Relaxed structures: P-3m1 MgBr2(0001) on P21/c LaVO4(010)

7 cells of MgBr2(0001) on 2 of LaVO4(010), with [1-100] along [100]; the film is strained by +2.3% and +0.3% in the plane and −0.3% along its normal. The learned potential PET-MAD placed the film on the substrate, for up to three pairs of terminations. DFT then relaxed up to 6 Å on each side of the interface, with the rest of the substrate held and the rest of the film rigid, and the same atoms of each slab alone.

The interface (42 Br, 20 La, 21 Mg, 80 O and 20 V atoms), relaxed in r2SCAN+rVV10:
183
Lattice="6.707 0 0 3.0819 13.5573 0 0 0 50.4" pbc="T T F"
O 4.454 5.15 7.413
O 9.348 11.929 7.413
O 6.929 6.565 7.977
O 5.116 13.344 7.977
V 5.796 5.399 8.436
V 3.983 12.177 8.436
La 2.387 5.332 8.55
La 7.282 12.11 8.55
O 2.453 2.802 8.642
O 7.347 9.58 8.642
O 6.85 4.057 8.705
O 5.037 10.835 8.705
O 4.662 0.905 9.046
O 2.85 7.684 9.046
V 3.544 2.06 9.699
V 8.439 8.839 9.699
La 6.923 1.865 9.8
La 5.111 8.644 9.8
O 5.062 6.028 9.874
O 3.25 12.807 9.874
O 4.634 3.218 10.27
O 2.821 9.997 10.27
O 2.47 1.496 10.929
O 2.429 5.22 10.941
O 7.365 8.274 10.929
O 7.324 11.998 10.941
O 6.993 3.504 11.662
O 5.18 10.282 11.662
La 4.691 4.907 12.049
La 2.878 11.685 12.049
O 6.534 0.804 12.067
O 4.721 7.582 12.067
V 1.301 4.756 12.156
V 6.195 11.535 12.156
O 6.896 5.952 12.598
O 5.083 12.73 12.598
O 4.477 2.595 12.959
O 2.665 9.374 12.959
V 5.573 1.352 13.367
La 2.255 1.513 13.428
O 2.265 4.159 13.437
V 3.76 8.131 13.367
La 7.15 8.291 13.428
O 7.159 10.938 13.437
O 4.495 0.11 13.793
O 2.682 6.889 13.793
O 4.868 5.045 14.547
O 3.056 11.824 14.547
O 6.733 1.734 14.583
O 4.921 8.512 14.583
O 7.107 6.669 15.337
O 5.294 13.447 15.337
O 2.63 2.619 15.693
La 2.639 5.266 15.702
O 7.524 9.398 15.693
La 7.534 12.044 15.702
V 6.029 5.427 15.763
V 4.216 12.205 15.763
O 7.124 4.183 16.171
O 5.312 10.962 16.171
O 4.677 0.794 16.588
O 2.865 7.573 16.588
V 3.582 2.037 16.996
V 8.476 8.816 16.996
La 6.899 1.877 17.058
O 5.077 6.009 17.066
La 5.086 8.655 17.058
O 3.265 12.787 17.066
O 4.659 3.279 17.422
O 2.847 10.058 17.422
O 2.421 1.656 18.212
O 2.474 5.123 18.176
O 7.315 8.434 18.212
O 7.368 11.902 18.176
O 6.942 3.499 18.966
O 5.13 10.278 18.966
O 6.524 0.77 19.322
La 4.703 4.902 19.331
O 4.712 7.549 19.322
La 2.89 11.681 19.331
V 1.313 4.741 19.392
V 6.207 11.52 19.392
O 6.93 5.989 19.756
O 5.112 12.764 19.755
O 4.419 2.552 20.141
O 2.621 9.334 20.157
V 5.539 1.363 20.593
V 3.743 8.14 20.603
La 2.203 1.506 20.671
O 2.265 4.205 20.703
La 7.123 8.291 20.688
O 7.156 10.984 20.706
O 4.548 0.094 21.096
O 2.754 6.865 21.084
O 6.651 1.835 21.82
O 4.868 8.604 21.828
O 4.957 4.879 21.85
O 3.123 11.656 21.865
O 7.115 6.596 22.479
O 5.283 13.359 22.477
O 2.562 2.612 22.805
O 7.489 9.429 22.85
La 2.718 5.221 22.967
La 7.572 12.026 22.971
V 6.029 5.455 23.082
V 4.192 12.23 23.095
O 7.136 4.301 23.77
O 5.313 11.083 23.781
O 2.668 7.485 23.943
O 4.399 0.72 24.054
O 4.95 6.21 24.14
O 3.108 13.005 24.142
V 3.309 2.05 24.247
La 6.6 1.977 24.223
La 4.857 8.732 24.231
V 8.273 8.78 24.245
O 4.365 3.307 24.648
O 2.638 9.992 24.735
O 1.981 1.83 25.291
O 6.964 8.43 25.273
Br 5.942 2.087 27.573
Br 2.539 4.087 27.588
Br 5.853 5.997 27.568
Br 2.501 7.938 27.639
Br 2.63 0.103 27.684
Br 5.709 9.913 27.667
Br 9.068 11.801 27.658
Mg 6.916 7.924 29.048
Mg 0.391 0.139 29.135
Mg 3.656 2.119 29.058
Mg 7.027 4.096 29.059
Mg 3.629 5.992 29.091
Mg 3.517 9.882 29.165
Mg 6.859 11.822 29.184
Br 4.786 4.039 30.532
Br 4.863 0.235 30.607
Br 1.444 2.144 30.553
Br 1.375 6.009 30.566
Br 4.709 7.912 30.592
Br 7.981 9.846 30.602
Br 4.601 11.802 30.666
Br 2.609 0.221 33.838
Br 5.924 2.158 33.838
Br 2.532 4.094 33.838
Br 5.846 6.031 33.838
Br 2.454 7.968 33.838
Br 5.769 9.905 33.838
Br 9.084 11.841 33.838
Mg 0.375 0.221 35.32
Mg 3.69 2.158 35.32
Mg 7.004 4.095 35.32
Mg 3.612 6.032 35.32
Mg 6.927 7.968 35.32
Mg 3.534 9.905 35.32
Mg 6.849 11.842 35.32
Br 4.846 0.22 36.803
Br 1.454 2.157 36.803
Br 4.769 4.094 36.803
Br 1.376 6.03 36.803
Br 4.691 7.967 36.803
Br 8.006 9.904 36.803
Br 4.613 11.841 36.803
Br 2.616 0.249 40.031
Br 5.93 2.185 40.031
Br 2.538 4.122 40.031
Br 5.853 6.059 40.031
Br 2.461 7.996 40.031
Br 5.775 9.932 40.031
Br 9.09 11.869 40.031
Mg 0.379 0.25 41.511
Mg 3.694 2.187 41.511
Mg 7.008 4.123 41.511
Mg 3.616 6.06 41.511
Mg 6.931 7.997 41.511
Mg 3.538 9.934 41.511
Mg 6.853 11.87 41.511
Br 4.853 0.252 43.002
Br 1.461 2.188 43.002
Br 4.776 4.125 43.002
Br 1.383 6.062 43.002
Br 4.698 7.999 43.002
Br 8.013 9.935 43.002
Br 4.62 11.872 43.002

The strained slab of P-3m1 MgBr2(0001) alone (42 Br and 21 Mg atoms), relaxed in r2SCAN+rVV10:
63
Lattice="6.707 0 0 3.0819 13.5573 0 0 0 28.8" pbc="T T F"
Br 2.609 0.227 6.721
Br 5.923 2.164 6.72
Br 2.53 4.1 6.72
Br 5.848 6.038 6.721
Br 2.454 7.973 6.72
Br 5.769 9.911 6.722
Br 9.083 11.848 6.721
Mg 0.372 0.233 8.208
Mg 3.686 2.169 8.207
Mg 7.002 4.105 8.207
Mg 3.61 6.041 8.207
Mg 6.925 7.979 8.208
Mg 3.531 9.915 8.207
Mg 6.847 11.854 8.208
Br 4.847 0.234 9.688
Br 1.453 2.169 9.688
Br 4.769 4.105 9.687
Br 1.377 6.041 9.686
Br 4.691 7.978 9.687
Br 8.006 9.917 9.687
Br 4.613 11.853 9.686
Br 2.607 0.247 12.916
Br 5.922 2.184 12.916
Br 2.529 4.121 12.916
Br 5.844 6.058 12.916
Br 2.452 7.995 12.916
Br 5.767 9.931 12.916
Br 9.081 11.868 12.916
Mg 0.373 0.248 14.399
Mg 3.687 2.185 14.399
Mg 7.002 4.121 14.399
Mg 3.61 6.058 14.399
Mg 6.924 7.995 14.399
Mg 3.532 9.932 14.399
Mg 6.847 11.868 14.399
Br 4.844 0.247 15.882
Br 1.452 2.184 15.882
Br 4.766 4.12 15.882
Br 8.081 6.057 15.882
Br 4.689 7.994 15.882
Br 8.003 9.931 15.882
Br 4.611 11.867 15.882
Br 2.613 0.275 19.11
Br 5.928 2.212 19.11
Br 2.536 4.149 19.11
Br 5.851 6.085 19.11
Br 2.458 8.022 19.11
Br 5.773 9.959 19.11
Br 9.088 11.896 19.11
Mg 0.377 0.277 20.59
Mg 3.691 2.213 20.59
Mg 7.006 4.15 20.59
Mg 3.614 6.087 20.59
Mg 6.928 8.024 20.59
Mg 3.536 9.96 20.59
Mg 6.851 11.897 20.59
Br 4.851 0.278 22.081
Br 1.459 2.215 22.081
Br 4.773 4.152 22.081
Br 8.088 6.088 22.081
Br 4.696 8.025 22.081
Br 8.01 9.962 22.081
Br 4.618 11.899 22.081
